Relaxed crystal structures

Ba7Ca(O2)8 (I4/mmm), relaxed in r2SCAN:
{"group": "I4/mmm", "cell": {"a": 7.498, "c": 13.728}, "sites": [["Ca", "2a", 0, 0, 0], ["Ba", "2b", 0, 0, 0.5], ["Ba", "4c", 0, 0.5, 0], ["Ba", "8f", 0.25, 0.25, 0.25], ["O", "16m", 0.232, 0.232, 0.054], ["O", "4e", 0, 0, 0.2023], ["O", "4e", 0, 0, 0.3105], ["O", "8g", 0, 0.5, 0.1961]]}

Ba7Ca(O2)8 (I-42m), relaxed in r2SCAN:
{"group": "I-42m", "cell": {"a": 7.571, "c": 13.602}, "sites": [["Ba", "2a", 0, 0, 0], ["Ba", "4c", 0, 0.5, 0], ["Ba", "8i", 0.2509, 0.2509, 0.2498], ["Ca", "2b", 0, 0, 0.5], ["O", "4e", 0, 0, 0.1941], ["O", "4e", 0, 0, 0.3032], ["O", "8h", 0, 0.5, 0.1957], ["O", "8i", 0.2124, 0.2124, 0.4507], ["O", "8i", 0.2593, 0.2593, 0.5533]]}

BaPoO3 (Pnma), relaxed in r2SCAN:
{"group": "Pnma", "cell": {"a": 6.221, "b": 8.78, "c": 6.209}, "sites": [["Ba", "4c", 0.022, 0.25, 0.9948], ["Po", "4b", 0, 0, 0.5], ["O", "4c", 0.4843, 0.25, 0.0682], ["O", "8d", 0.2804, 0.0362, 0.7193]]}

Ba4PoO6 (R-3c), relaxed in r2SCAN:
{"group": "R-3c", "cell": {"a": 10.62, "c": 13.027}, "sites": [["Ba", "6a", 0, 0, 0.25], ["Po", "6b", 0, 0, 0], ["Ba", "18e", 0.358, 0, 0.25], ["O", "36f", 0.1868, 0.0276, 0.1027]]}

Ba2XeO6 (Fm-3m), relaxed in r2SCAN:
{"group": "Fm-3m", "cell": {"a": 8.32}, "sites": [["Xe", "4a", 0, 0, 0], ["Ba", "8c", 0.25, 0.25, 0.25], ["O", "24e", 0.2221, 0, 0]]}
